Relaxed structures from a DFT study of these cases:
- Zr vacancy in ZrSi2 (Cmcm)
- Si vacancy in ZrSi2 (Cmcm)
- Si on Zr's site in ZrSi2 (Cmcm)
- Zr on Si's site in ZrSi2 (Cmcm)
- Zr on Si's site paired with interstitial Si in ZrSi2 (Cmcm)
- interstitial Zr in ZrSi2 (Cmcm)

They can include metastable forms and reference structures, such as a clean host or a free molecule. Learned potentials proposed many of the starting structures, and made any amorphous part.

A periodic cell (Si65Zr31), relaxed in r2SCAN:
96
Lattice="-7.3756 0 7.3328 -7.3756 0 -7.3328 0 -14.8658 -7.3328" pbc="T T T"
Zr -7.376 -13.312 -13.751
Si -9.211 -14.121 -11.915
Si -5.428 -14.079 -11.853
Si -7.38 -11.155 -11.923
Zr -11.064 -13.296 -10.085
Zr -7.376 -13.3 -10.085
Si -9.215 -11.153 -10.084
Si -5.58 -11.117 -10.084
Si -7.376 -8.2 -10.084
Si -12.917 -14.121 -8.254
Si -9.21 -14.121 -8.254
Si -5.428 -14.081 -8.316
Si -1.948 -14.08 -8.315
Si -11.064 -11.141 -8.255
Zr -9.22 -9.005 -8.253
Si -7.376 -6.663 -8.25
Si -7.38 -11.155 -8.245
Si -3.689 -11.101 -8.189
Zr -5.535 -8.998 -8.246
Zr -11.064 -13.29 -6.434
Zr -7.376 -13.312 -6.418
Zr -3.688 -13.289 -6.403
Si -12.916 -11.158 -6.426
Si -9.212 -11.158 -6.426
Si -5.541 -11.158 -6.41
Si -1.835 -11.158 -6.41
Si -11.064 -8.199 -6.42
Si -7.377 -8.201 -6.418
Si -3.688 -8.198 -6.416
Zr -9.219 -5.863 -6.419
Zr -5.534 -5.863 -6.417
Si -7.376 -3.723 -6.418
Si -5.542 -14.121 -4.582
Si -7.373 -11.155 -4.591
Si -11.064 -11.107 -4.642
Si -3.688 -11.14 -4.581
Zr -12.909 -9 -4.589
Zr -9.219 -9 -4.589
Zr -5.532 -9.004 -4.583
Zr -1.844 -9.005 -4.583
Si -11.064 -6.66 -4.586
Si -7.377 -6.663 -4.585
Si -3.688 -6.663 -4.584
Si -9.221 -3.716 -4.59
Si -5.539 -3.721 -4.582
Zr -7.389 -1.589 -4.58
Si -9.325 -14.079 -4.52
Zr -7.376 -13.3 -2.752
Si -5.537 -11.153 -2.752
Si -9.173 -11.118 -2.751
Si -11.064 -8.195 -2.751
Si -7.376 -8.2 -2.752
Si -3.688 -8.198 -2.751
Zr -12.905 -5.864 -2.751
Zr -9.223 -5.864 -2.751
Zr -5.532 -5.866 -2.751
Zr -1.844 -5.866 -2.751
Si -11.064 -3.721 -2.751
Si -7.382 -3.73 -2.752
Si -3.688 -3.732 -2.751
Si -9.223 -0.786 -2.752
Si -5.519 -0.77 -2.752
Si -11.065 -12.732 -2.74
Si -7.372 -11.155 -0.912
Zr -9.218 -8.999 -0.914
Zr -5.532 -9.005 -0.92
Si -11.064 -6.66 -0.917
Si -7.377 -6.663 -0.918
Si -3.688 -6.663 -0.918
Si -12.907 -3.716 -0.913
Si -9.221 -3.716 -0.913
Si -5.539 -3.721 -0.921
Si -1.838 -3.721 -0.921
Zr -11.064 -1.577 -0.909
Zr -7.39 -1.589 -0.923
Zr -3.688 -1.596 -0.906
Si -7.376 -8.201 0.915
Zr -9.219 -5.863 0.916
Zr -5.534 -5.863 0.914
Si -11.064 -3.726 0.923
Si -7.376 -3.723 0.915
Si -3.688 -3.726 0.907
Si -12.919 -0.738 0.939
Si -9.209 -0.738 0.939
Si -5.543 -0.739 0.891
Si -1.833 -0.738 0.89
Si -7.376 -6.663 2.748
Si -5.532 -3.716 2.743
Zr -11.064 -1.595 2.736
Zr -3.688 -1.577 2.738
Si -9.213 -3.72 2.751
Zr -7.363 -1.589 2.752
Si -7.37 -3.73 4.581
Si -9.234 -0.768 4.581
Si -5.529 -0.786 4.581
Zr -7.363 -1.589 6.41

A periodic cell (Si63Zr33), relaxed in r2SCAN:
96
Lattice="-7.3756 0 7.3328 -7.3756 0 -7.3328 0 -14.8658 -7.3328" pbc="T T T"
Zr -7.375 -13.281 -13.752
Si -9.219 -14.085 -11.917
Si -5.532 -14.084 -11.918
Si -7.376 -11.135 -11.917
Zr -11.063 -13.287 -10.083
Zr -7.376 -13.281 -10.083
Zr -3.688 -13.285 -10.083
Si -9.219 -11.148 -10.087
Si -5.524 -11.139 -10.081
Si -7.371 -8.241 -10.088
Si -12.903 -14.096 -8.251
Si -9.223 -14.096 -8.251
Si -5.532 -14.08 -8.251
Si -1.844 -14.08 -8.251
Si -11.063 -11.145 -8.251
Si -7.364 -11.134 -8.251
Si -3.688 -11.125 -8.251
Zr -9.217 -9.015 -8.25
Zr -5.52 -8.979 -8.25
Si -7.34 -6.709 -8.25
Si -3.688 -7.952 -6.514
Zr -11.063 -13.287 -6.419
Zr -7.376 -13.281 -6.419
Zr -3.688 -13.285 -6.419
Si -12.907 -11.148 -6.414
Si -9.219 -11.148 -6.414
Si -5.524 -11.139 -6.42
Si -1.851 -11.139 -6.42
Si -11.063 -8.209 -6.438
Si -7.372 -8.242 -6.412
Zr -9.209 -5.86 -6.439
Si -7.385 -3.703 -6.414
Zr -5.647 -5.867 -6.268
Si -9.219 -14.085 -4.585
Si -5.532 -14.085 -4.584
Si -11.063 -11.14 -4.58
Si -7.376 -11.135 -4.584
Si -3.688 -11.14 -4.589
Zr -12.888 -9.004 -4.575
Zr -9.239 -9.004 -4.575
Zr -5.513 -9.004 -4.593
Zr -1.863 -9.004 -4.593
Si -11.064 -6.694 -4.634
Si -7.376 -6.735 -4.584
Si -9.213 -3.692 -4.61
Si -5.538 -3.692 -4.559
Zr -7.376 -1.547 -4.585
Si -3.688 -6.694 -4.534
Zr -13.022 -5.867 -2.9
Zr -9.105 -5.867 -2.9
Zr -7.375 -13.281 -2.75
Si -5.532 -11.148 -2.755
Si -7.38 -8.241 -2.755
Si -11.063 -3.732 -2.842
Si -7.367 -3.703 -2.755
Si -9.225 -0.76 -2.752
Si -9.227 -11.139 -2.748
Si -3.688 -8.209 -2.73
Si -11.063 -7.952 -2.654
Zr -5.543 -5.86 -2.729
Zr -1.833 -5.86 -2.729
Si -3.688 -3.714 -2.735
Si -5.533 -0.751 -2.749
Si -7.387 -11.134 -0.918
Zr -9.231 -8.979 -0.918
Zr -5.534 -9.015 -0.918
Si -7.412 -6.709 -0.918
Si -3.688 -6.669 -0.918
Zr -11.063 -5.794 -0.917
Si -12.983 -3.731 -0.918
Si -9.144 -3.732 -0.918
Si -5.525 -3.699 -0.918
Si -1.851 -3.699 -0.918
Zr -11.064 -1.631 -0.918
Zr -7.38 -1.566 -0.918
Zr -3.688 -1.557 -0.918
Si -7.38 -8.241 0.92
Zr -5.543 -5.86 0.894
Si -7.367 -3.703 0.919
Si -3.688 -3.714 0.899
Si -12.902 -0.76 0.916
Si -9.225 -0.76 0.916
Si -5.533 -0.751 0.912
Si -1.843 -0.751 0.912
Si -11.063 -3.732 1.006
Zr -9.104 -5.867 1.065
Si -7.376 -6.735 2.749
Si -5.538 -3.692 2.723
Zr -3.688 -1.564 2.743
Zr -7.376 -1.547 2.748
Si -9.214 -3.692 2.774
Zr -11.063 -1.564 2.753
Si -7.385 -3.703 4.578
Si -9.218 -0.751 4.584
Si -5.526 -0.76 4.581
Zr -7.371 -1.566 6.415

A periodic cell (Si63Zr33), relaxed in r2SCAN:
96
Lattice="-7.3756 0 7.3328 -7.3756 0 -7.3328 0 -14.8658 -7.3328" pbc="T T T"
Zr -7.357 -13.291 -13.756
Si -9.196 -14.095 -11.913
Si -5.51 -14.083 -11.928
Si -7.381 -11.15 -11.915
Zr -11.062 -13.301 -10.096
Zr -7.364 -13.285 -10.088
Zr -3.687 -13.28 -10.077
Si -9.222 -11.156 -10.08
Si -5.535 -11.156 -10.073
Si -7.411 -8.221 -10.063
Si -12.903 -14.127 -8.293
Si -9.222 -14.127 -8.293
Si -5.537 -14.071 -8.251
Si -1.837 -14.071 -8.251
Si -11.063 -11.159 -8.253
Si -3.687 -11.153 -8.237
Si -7.384 -11.149 -8.246
Zr -9.24 -9.018 -8.229
Zr -5.545 -9.021 -8.228
Si -7.444 -6.713 -8.197
Si -7.302 -3.707 -6.484
Zr -11.062 -13.296 -6.437
Zr -7.392 -13.291 -6.423
Zr -3.687 -13.308 -6.411
Si -12.9 -11.155 -6.408
Si -9.225 -11.155 -6.408
Si -5.535 -11.161 -6.414
Si -1.839 -11.161 -6.414
Si -11.063 -8.164 -6.374
Si -7.386 -8.247 -6.398
Si -3.687 -8.168 -6.436
Zr -5.528 -5.876 -6.434
Zr -9.228 -5.836 -6.355
Si -8.935 -3.602 -4.684
Si -9.239 -14.082 -4.595
Si -5.553 -14.095 -4.581
Si -11.063 -11.15 -4.577
Si -3.687 -11.156 -4.584
Si -7.369 -11.15 -4.582
Zr -12.904 -9.011 -4.557
Zr -9.221 -9.011 -4.557
Zr -5.512 -9.021 -4.584
Zr -1.862 -9.021 -4.584
Si -7.321 -6.707 -4.592
Si -3.687 -6.67 -4.583
Si -5.492 -3.716 -4.602
Zr -7.294 -1.524 -4.61
Si -11.063 -6.686 -4.474
Zr -11.063 -4.128 -3.402
Zr -7.386 -13.285 -2.755
Si -9.238 -0.856 -2.793
Si -9.215 -11.156 -2.74
Si -5.527 -11.156 -2.747
Si -11.063 -8.253 -2.698
Si -7.338 -8.221 -2.73
Si -3.687 -8.183 -2.734
Zr -13.091 -5.972 -2.708
Zr -9.034 -5.972 -2.708
Zr -5.506 -5.85 -2.733
Zr -1.868 -5.85 -2.733
Si -7.32 -3.708 -2.735
Si -3.687 -3.702 -2.733
Si -5.512 -0.738 -2.747
Si -11.063 -6.568 -0.973
Si -12.855 -3.738 -1.024
Si -9.27 -3.738 -1.024
Si -7.365 -11.149 -0.913
Zr -9.205 -9.021 -0.895
Zr -5.51 -9.018 -0.896
Si -7.306 -6.713 -0.864
Si -3.687 -6.651 -0.882
Si -5.516 -3.699 -0.894
Si -1.858 -3.699 -0.894
Zr -11.062 -1.591 -0.944
Zr -7.374 -1.56 -0.941
Zr -3.687 -1.55 -0.903
Si -7.448 -3.707 0.849
Si -7.363 -8.247 0.935
Zr -9.221 -5.876 0.899
Si -11.063 -3.729 0.889
Si -3.687 -3.681 0.94
Si -12.88 -0.751 0.887
Si -9.245 -0.751 0.887
Si -5.573 -0.752 0.896
Si -1.8 -0.752 0.896
Zr -5.521 -5.836 0.978
Si -5.815 -3.602 2.649
Zr -3.687 -1.437 2.645
Si -7.429 -6.707 2.741
Si -9.257 -3.715 2.73
Zr -11.062 -1.566 2.74
Zr -7.456 -1.524 2.723
Si -5.511 -0.856 4.54
Si -7.429 -3.708 4.598
Si -9.237 -0.738 4.586
Zr -7.376 -1.56 6.391

A periodic cell (Si63Zr33), relaxed in r2SCAN:
96
Lattice="-7.3756 0 7.3328 -7.3756 0 -7.3328 0 -14.8658 -7.3328" pbc="T T T"
Zr -7.375 -13.29 -13.75
Si -9.211 -14.118 -11.896
Si -5.533 -14.078 -11.911
Si -7.374 -11.147 -11.918
Zr -11.063 -13.296 -10.083
Zr -7.372 -13.287 -10.083
Zr -3.687 -13.291 -10.083
Si -9.217 -11.153 -10.083
Si -5.53 -11.156 -10.083
Si -7.371 -8.188 -10.083
Si -12.914 -14.12 -8.271
Si -9.212 -14.12 -8.271
Si -5.533 -14.077 -8.255
Si -1.842 -14.077 -8.255
Si -11.063 -11.155 -8.25
Si -3.687 -11.153 -8.25
Si -7.374 -11.147 -8.248
Zr -9.226 -9.015 -8.246
Zr -5.523 -9.015 -8.248
Si -7.392 -6.682 -8.232
Zr -11.063 -13.311 -6.424
Zr -7.376 -13.29 -6.417
Zr -3.688 -13.311 -6.41
Si -12.906 -11.159 -6.418
Si -9.22 -11.159 -6.418
Si -5.53 -11.159 -6.415
Si -1.844 -11.159 -6.415
Si -11.063 -8.18 -6.402
Si -7.375 -8.227 -6.417
Si -3.687 -8.18 -6.431
Zr -9.214 -5.876 -6.437
Zr -5.534 -5.875 -6.399
Si -7.371 -3.721 -6.421
Si -9.143 -3.731 -4.663
Si -9.217 -14.078 -4.578
Si -5.54 -14.118 -4.563
Si -11.063 -11.152 -4.584
Si -3.687 -11.155 -4.584
Si -7.377 -11.147 -4.585
Zr -12.899 -9.014 -4.585
Zr -9.226 -9.015 -4.585
Zr -5.523 -9.016 -4.587
Zr -1.851 -9.016 -4.587
Si -7.356 -6.681 -4.603
Si -3.687 -6.678 -4.579
Si -11.062 -6.593 -4.55
Si -5.524 -3.713 -4.573
Zr -7.366 -1.563 -4.578
Zr -7.379 -13.287 -2.75
Si -9.22 -11.156 -2.75
Si -5.533 -11.153 -2.751
Si -7.378 -8.188 -2.75
Si -3.687 -8.206 -2.75
Zr -5.528 -5.861 -2.75
Zr -1.847 -5.862 -2.75
Zr -11.051 -3.606 -2.765
Si -9.29 -0.854 -2.751
Si -11.062 -8.19 -2.75
Zr -12.98 -5.909 -2.75
Zr -9.143 -5.913 -2.75
Si -7.362 -3.715 -2.749
Si -3.688 -3.72 -2.75
Si -5.532 -0.756 -2.75
Si -7.376 -11.147 -0.916
Zr -9.226 -9.015 -0.915
Zr -5.523 -9.015 -0.913
Si -7.357 -6.682 -0.898
Si -3.688 -6.678 -0.922
Si -11.062 -6.592 -0.95
Si -12.966 -3.728 -0.852
Si -5.525 -3.712 -0.928
Si -1.848 -3.712 -0.929
Zr -7.368 -1.564 -0.924
Zr -3.687 -1.57 -0.923
Si -9.155 -3.731 -0.845
Zr -11.064 -1.488 -0.787
Si -7.375 -8.227 0.917
Zr -9.214 -5.876 0.936
Zr -5.535 -5.875 0.897
Si -11.063 -3.727 0.942
Si -7.376 -3.721 0.916
Si -3.688 -3.728 0.894
Si -12.939 -0.745 0.945
Si -9.187 -0.745 0.945
Si -5.565 -0.744 0.886
Si -1.81 -0.745 0.886
Zr -3.688 -1.48 2.616
Si -7.392 -6.681 2.731
Si -5.601 -3.728 2.678
Si -9.225 -3.712 2.761
Zr -11.063 -1.57 2.758
Zr -7.384 -1.563 2.755
Si -7.39 -3.715 4.583
Si -5.461 -0.855 4.582
Si -9.218 -0.756 4.583
Zr -7.383 -1.563 6.409
